Relaxed point defects in Zn5Te4Se (P3m1)

Each is one defect in a periodic cell, named by the atoms that it adds and removes. Nearby atoms may have rearranged, and its site needn't be the most stable one. Unless it was free, the lattice is the bulk crystal's, which may come from another functional.

In in place of one Zn atom (InSe8Te32Zn39, charge +1), relaxed in r2SCAN+rVV10:
80
Lattice="8.4617 0 0 4.2309 7.328 0 0 0 34.8023" pbc="T T T"
Te 2.108 3.633 2.626
Te 6.341 3.631 2.628
Te 4.225 7.295 2.626
Te 8.456 7.292 2.626
Zn 4.218 2.399 3.525
Zn 8.451 2.4 3.533
Zn 6.334 6.065 3.533
Zn 10.567 6.066 3.534
Se 4.214 2.421 5.991
Se 8.447 2.421 6.002
Se 6.33 6.087 6.002
Se 10.564 6.087 6.003
Zn 2.11 3.653 6.647
Zn 6.335 3.652 6.64
Zn 8.455 7.321 6.646
Zn 12.685 7.318 6.651
Te 6.295 3.603 9.312
Te 10.544 3.609 9.322
Te 4.201 7.277 9.339
Te 8.422 7.286 9.321
Zn 8.408 2.396 10.193
Zn 6.313 6.029 10.192
Zn 10.528 6.047 10.192
Zn 4.181 2.384 10.252
Se 4.233 2.423 12.725
Se 8.451 2.529 12.688
Se 6.435 6.033 12.688
Se 10.54 6.056 12.691
In 0.045 0.01 13.494
Zn 4.275 0.032 13.497
Zn 2.171 3.647 13.495
Zn 6.31 3.641 13.508
Te 2.124 3.618 16.105
Te 6.335 3.619 16.117
Te 8.462 7.299 16.108
Te 4.233 7.292 16.257
Zn 4.222 2.395 17.101
Zn 8.45 2.46 17.108
Zn 6.393 6.023 17.105
Zn 10.513 6.022 17.097
Te 4.248 2.464 19.688
Te 8.477 2.475 19.697
Te 6.377 6.125 19.691
Te 10.598 6.13 19.685
Zn 0.033 0.035 20.627
Zn 4.264 0.038 20.643
Zn 2.146 3.702 20.643
Zn 6.362 3.698 20.647
Te 2.128 3.655 23.237
Te 6.356 3.653 23.24
Te 4.246 7.318 23.225
Te 8.475 7.316 23.237
Zn 4.233 2.419 24.179
Zn 8.466 2.419 24.173
Zn 6.35 6.086 24.175
Zn 10.586 6.087 24.175
Te 4.239 2.469 26.787
Te 8.469 2.47 26.782
Te 6.353 6.135 26.783
Te 10.586 6.135 26.783
Zn 4.243 0.036 27.718
Zn 8.474 0.039 27.719
Zn 6.359 3.702 27.717
Zn 10.59 3.702 27.717
Te 2.112 3.657 30.334
Te 6.343 3.656 30.334
Te 4.228 7.321 30.336
Te 8.459 7.321 30.335
Zn 4.219 2.424 31.261
Zn 8.45 2.425 31.26
Zn 6.335 6.087 31.26
Zn 10.566 6.088 31.26
Te 4.233 2.465 33.888
Te 8.463 2.466 33.886
Te 6.347 6.129 33.886
Te 10.579 6.13 33.886
Zn 4.239 0.033 34.795
Zn 8.47 0.035 34.795
Zn 6.354 3.698 34.797
Zn 10.585 3.699 34.795

In in place of one Zn atom (InSe8Te32Zn39, charge -1), relaxed in r2SCAN+rVV10:
80
Lattice="8.4617 0 0 4.2309 7.328 0 0 0 34.8023" pbc="T T T"
Zn 4.238 0.032 0.015
Zn 8.471 0.032 0.014
Zn 6.356 3.697 0.012
Zn 10.584 3.697 0.012
Te 2.097 3.632 2.613
Te 6.337 3.631 2.612
Te 4.216 7.293 2.615
Te 8.447 7.294 2.618
Zn 4.211 2.404 3.556
Zn 8.44 2.393 3.572
Zn 6.322 6.059 3.575
Zn 10.559 6.062 3.574
Se 8.459 2.403 5.99
Se 4.234 2.452 5.97
Se 6.34 6.085 5.994
Se 10.568 6.086 5.992
Zn 4.239 0.032 6.691
Zn 2.12 3.65 6.716
Zn 6.374 3.657 6.735
Zn 4.238 7.308 6.772
Te 2.073 3.55 9.312
Te 6.328 3.555 9.335
Te 8.397 7.276 9.271
Te 4.177 7.233 9.368
Zn 6.312 5.997 10.249
Zn 10.47 5.995 10.21
Zn 4.188 2.349 10.311
Zn 8.423 2.341 10.376
Se 10.315 5.928 12.599
Se 6.556 6.026 12.641
Se 4.223 2.443 12.722
Se 8.461 2.134 12.76
Zn 4.252 0.036 13.349
Zn 10.351 3.529 13.317
Zn 6.672 3.648 13.378
In 4.212 5.546 14.082
Te 4.287 0.073 16.044
Te 6.411 3.776 16.089
Te 10.585 3.797 16.052
Te 8.526 0.263 16.238
Zn 4.238 2.524 16.906
Zn 6.363 6.235 17.01
Zn 10.671 6.254 17.011
Zn 8.508 2.666 17.17
Te 4.232 2.555 19.606
Te 6.381 6.208 19.681
Te 10.581 6.211 19.673
Te 8.458 2.577 19.791
Zn 4.253 0.141 20.58
Zn 8.492 0.098 20.552
Zn 6.315 3.787 20.61
Zn 10.618 3.784 20.603
Te 8.461 0.037 23.218
Te 4.232 0.056 23.231
Te 10.586 3.712 23.247
Te 6.336 3.72 23.251
Zn 8.451 2.468 24.124
Zn 4.226 2.477 24.168
Zn 10.57 6.146 24.151
Zn 6.34 6.155 24.152
Te 4.231 2.476 26.799
Te 8.463 2.483 26.772
Te 6.347 6.148 26.788
Te 10.577 6.148 26.789
Zn 4.238 0.041 27.713
Zn 8.469 0.05 27.706
Zn 6.355 3.71 27.707
Zn 10.583 3.71 27.707
Te 6.342 3.654 30.334
Te 10.57 3.653 30.333
Te 8.456 7.318 30.337
Te 12.686 7.319 30.332
Zn 4.216 2.419 31.265
Zn 8.448 2.419 31.266
Zn 6.331 6.084 31.264
Zn 10.563 6.083 31.265
Te 4.232 2.463 33.882
Te 8.462 2.462 33.88
Te 6.347 6.127 33.878
Te 10.578 6.129 33.881

In in place of one Zn atom (InSe8Te32Zn39, atomic moments summing to 0.6 μB), loosely relaxed in r2SCAN+rVV10:
80
Lattice="8.4617 0 0 4.2309 7.328 0 0 0 34.8023" pbc="T T T"
Zn 0.025 0.039 0.014
Zn 4.255 0.041 0.1
Zn 2.156 3.696 0.095
Zn 6.337 3.688 0.095
Te 2.123 3.642 2.704
Te 6.339 3.646 2.703
Te 4.221 7.308 2.653
Te 8.458 7.315 2.71
Zn 4.224 2.412 3.64
Zn 8.455 2.403 3.607
Zn 6.32 6.085 3.614
Zn 10.572 6.076 3.616
Se 8.457 2.464 6.048
Se 4.226 2.465 6.073
Se 6.34 6.13 6.053
Se 10.575 6.13 6.055
Zn 4.236 0.038 6.75
Zn 8.467 0.04 6.748
Zn 6.353 3.703 6.748
Zn 10.58 3.704 6.749
Te 6.321 3.642 9.373
Te 10.551 3.642 9.373
Te 8.436 7.305 9.374
Te 12.666 7.306 9.372
Zn 4.196 2.411 10.295
Zn 8.427 2.411 10.294
Zn 6.311 6.075 10.295
Zn 10.543 6.075 10.295
Se 8.479 2.45 12.73
Se 4.247 2.452 12.732
Se 6.362 6.117 12.73
Se 10.594 6.116 12.731
Zn 0.031 0.023 13.423
Zn 4.262 0.022 13.422
Zn 2.146 3.688 13.42
Zn 6.381 3.688 13.417
Te 2.109 3.637 16.046
Te 6.352 3.636 16.042
Te 8.463 7.292 16.049
Te 4.23 7.296 16.05
Zn 4.224 2.404 16.937
Zn 8.455 2.4 16.972
Zn 6.339 6.066 16.973
Zn 10.574 6.067 16.976
Te 8.468 2.447 19.592
Te 4.245 2.461 19.551
Te 6.342 6.124 19.592
Te 10.583 6.117 19.594
Zn 4.238 0.037 20.479
Zn 8.468 0.025 20.542
Zn 2.138 3.675 20.486
Zn 6.358 3.688 20.5
Te 4.205 0.007 23.093
Te 2.126 3.592 23.104
Te 6.338 3.62 23.126
Te 4.213 7.28 23.159
Zn 8.454 2.402 24.039
Zn 10.505 6.031 23.965
Zn 6.353 6.056 24.014
Zn 4.229 2.406 24.114
Te 6.433 6.049 26.625
Te 10.447 6.028 26.574
Te 4.224 2.449 26.749
Te 8.447 2.47 26.664
Zn 8.468 7.325 27.649
Zn 6.358 3.671 27.69
Zn 10.55 3.669 27.656
In 4.203 7.242 27.884
Te 6.345 3.663 30.339
Te 10.578 3.669 30.302
Te 8.467 7.311 30.29
Te 0.022 0.027 30.791
Zn 4.215 2.411 31.263
Zn 10.519 6.066 31.344
Zn 8.459 2.537 31.381
Zn 6.415 6.053 31.366
Te 4.237 2.454 33.9
Te 8.473 2.514 33.994
Te 6.391 6.111 33.981
Te 10.569 6.117 33.965
